Relaxed crystal structures

HfAl (Cmcm), relaxed in r2SCAN:
{"group": "Cmcm", "cell": {"a": 3.253, "b": 10.823, "c": 4.269}, "sites": [["Hf", "4c", 0, 0.1629, 0.25], ["Al", "4c", 0, 0.4297, 0.25]]}

HfN (P63/mmc), relaxed in r2SCAN:
{"group": "P6_3/mmc", "cell": {"a": 3.148, "c": 5.591}, "sites": [["Hf", "2a", 0, 0, 0], ["N", "2c", "1/3", "2/3", 0.25]]}

HfTiN2 (R-3m), relaxed in r2SCAN:
{"group": "R-3m", "cell": {"a": 3.122, "c": 15.099}, "sites": [["Hf", "3a", 0, 0, 0], ["Ti", "3b", 0, 0, 0.5], ["N", "6c", 0, 0, 0.248]]}

HfMoC2 (R-3m), relaxed in r2SCAN:
{"group": "R-3m", "cell": {"a": 3.167, "c": 15.595}, "sites": [["Hf", "3a", 0, 0, 0], ["Mo", "3b", 0, 0, 0.5], ["C", "6c", 0, 0, 0.2467]]}

HfMo2 (Fd-3m), relaxed in r2SCAN:
{"group": "Fd-3m", "origin": 2, "cell": {"a": 7.552}, "sites": [["Hf", "8a", 0.125, 0.125, 0.125], ["Mo", "16d", 0.5, 0.5, 0.5]]}

Hf2MoTc3 (R-3m), relaxed in r2SCAN:
{"group": "R-3m", "cell": {"a": 5.311, "c": 12.536}, "sites": [["Hf", "6c", 0, 0, 0.3743], ["Mo", "3a", 0, 0, 0], ["Tc", "9d", 0.5, 0, 0.5]]}

HfRe2 (Fd-3m), relaxed in r2SCAN:
{"group": "Fd-3m", "origin": 2, "cell": {"a": 7.429}, "sites": [["Hf", "8a", 0.125, 0.125, 0.125], ["Re", "16d", 0.5, 0.5, 0.5]]}

Pd2HfAl (Fm-3m), relaxed in r2SCAN:
{"group": "Fm-3m", "cell": {"a": 6.39}, "sites": [["Hf", "4a", 0, 0, 0], ["Al", "4b", 0.5, 0.5, 0.5], ["Pd", "8c", 0.25, 0.25, 0.25]]}
